Relaxed structures: P63/mmc Ti(0001) on R-3m GeSb2Te4(0001)

9 cells of Ti(0001) on 4 of GeSb2Te4(0001), with [1-210] along [1-210]; the film is strained by −3.1% and −3.1% in the plane and +1.9% along its normal. The learned potential PET-MAD placed the film on the substrate, for up to three pairs of terminations. DFT then relaxed up to 6 Å on each side of the interface, with the rest of the substrate held and the rest of the film rigid, and the same atoms of each slab alone.

The strained slab of P63/mmc Ti(0001) alone (Ti45), relaxed in r2SCAN+rVV10:
45
Lattice="8.5197 0 0 -4.2598 7.3783 0 0 0 22.4" pbc="T T F"
Ti 1.477 2.161 6.57
Ti 4.316 2.161 6.57
Ti 7.156 2.161 6.57
Ti 0.057 4.621 6.57
Ti 2.896 4.621 6.57
Ti 5.736 4.621 6.57
Ti -1.363 7.08 6.57
Ti 1.477 7.08 6.57
Ti 4.316 7.08 6.57
Ti 0.049 1.346 8.777
Ti 2.889 1.346 8.777
Ti 5.729 1.346 8.777
Ti -1.371 3.806 8.777
Ti 1.469 3.806 8.777
Ti 4.309 3.806 8.777
Ti -2.791 6.265 8.777
Ti 0.049 6.265 8.777
Ti 2.889 6.265 8.777
Ti 1.457 2.174 11.196
Ti 4.296 2.174 11.196
Ti 7.136 2.174 11.196
Ti 0.037 4.633 11.196
Ti 2.877 4.633 11.196
Ti 5.716 4.633 11.196
Ti -1.383 7.093 11.196
Ti 1.457 7.093 11.196
Ti 4.297 7.093 11.196
Ti 0.037 1.352 13.592
Ti 2.877 1.352 13.592
Ti 5.717 1.352 13.592
Ti -1.382 3.811 13.592
Ti 1.457 3.811 13.592
Ti 4.297 3.811 13.592
Ti -2.803 6.271 13.592
Ti 0.037 6.271 13.592
Ti 2.877 6.271 13.592
Ti 1.453 2.167 15.807
Ti 4.293 2.167 15.807
Ti 7.133 2.167 15.807
Ti 0.033 4.626 15.807
Ti 2.873 4.626 15.807
Ti 5.713 4.626 15.807
Ti -1.387 7.085 15.807
Ti 1.453 7.085 15.807
Ti 4.293 7.085 15.807
